Relaxed surfaces of YPd2Cu2Ag (Imm2)

Miller indices refer to the conventional cell with roughly a = 5.0 Å, b = 5.4 Å, c = 7.3 Å. A slab's termination, or an adsorbate's site, needn't be the most stable one. Unless it was free, the lattice is the bulk crystal's, which may come from another functional.

A (101) slab (2 Ag, 4 Cu, 4 Pd and 2 Y atoms), relaxed in RPBE with the first 6 atoms held:
12
Lattice="5.2458 0 0 -2.3402 4.6949 0 0 0 22.0547" pbc="T T F"
Pd 2.624 0.008 6.482
Cu 1.463 2.341 6.467
Pd 4.069 2.343 6.482
Y 5.244 0.001 7.951
Cu 0.232 3.103 8.5
Ag 2.7 1.575 8.972
Pd 0.145 1.536 10.605
Cu -1.02 3.878 10.592
Pd 1.596 3.879 10.605
Y 2.762 1.537 12.037
Cu -2.227 4.625 12.705
Ag 0.147 3.155 13.057

A (101) slab with CO added as an adsorbate (2 Ag, 1 C, 4 Cu, 1 O, 4 Pd and 2 Y atoms), relaxed in RPBE with the first 6 atoms held:
14
Lattice="5.2458 0 0 -2.3402 4.6949 0 0 0 22.0547" pbc="T T F"
Ag 0.156 3.15 6.508
Cu -2.229 4.626 6.863
Y 2.766 1.534 7.525
Pd 0.149 1.532 8.972
Cu -1.008 3.871 8.958
Pd 1.601 3.878 8.972
Ag 2.726 1.558 10.57
Cu 0.229 3.104 11.071
Y -2.32 4.681 11.606
Cu 1.585 2.264 13.042
Pd -1.022 2.234 13.212
Pd 0.451 4.611 13.214
C 3.777 0.911 14.73
O 3.857 0.86 15.895

A (101) slab with CO added as an adsorbate (2 Ag, 1 C, 4 Cu, 1 O, 4 Pd and 2 Y atoms), relaxed in RPBE with the first 6 atoms held:
14
Lattice="5.2458 0 0 -2.3402 4.6949 0 0 0 22.0547" pbc="T T F"
Ag 0.156 3.15 6.508
Cu -2.229 4.626 6.863
Y 2.766 1.534 7.525
Pd 0.149 1.532 8.972
Cu -1.008 3.871 8.958
Pd 1.601 3.878 8.972
Ag 2.707 1.57 10.557
Cu 0.254 3.09 11.07
Y 5.241 0.002 11.615
Pd -1.139 2.34 13.166
Cu 1.47 2.336 13.15
Pd 0.3 4.668 13.169
C 2.87 1.47 14.572
O 2.747 1.544 15.744

A (101) slab with CO added as an adsorbate (2 Ag, 1 C, 4 Cu, 1 O, 4 Pd and 2 Y atoms), relaxed in RPBE with the first 6 atoms held:
14
Lattice="5.2458 0 0 -2.3402 4.6949 0 0 0 22.0547" pbc="T T F"
Pd 2.624 0.008 6.482
Cu 1.463 2.341 6.467
Pd 4.069 2.343 6.482
Y 5.244 0.001 7.951
Cu 0.232 3.103 8.5
Ag 2.7 1.575 8.972
Pd 0.154 1.526 10.608
Cu -1.012 3.873 10.625
Pd 1.609 3.875 10.608
Y 2.782 1.525 11.992
Cu -2.257 4.643 12.763
Ag 0.157 3.149 13.02
C 5.24 0 14.608
O 5.228 0.006 15.768
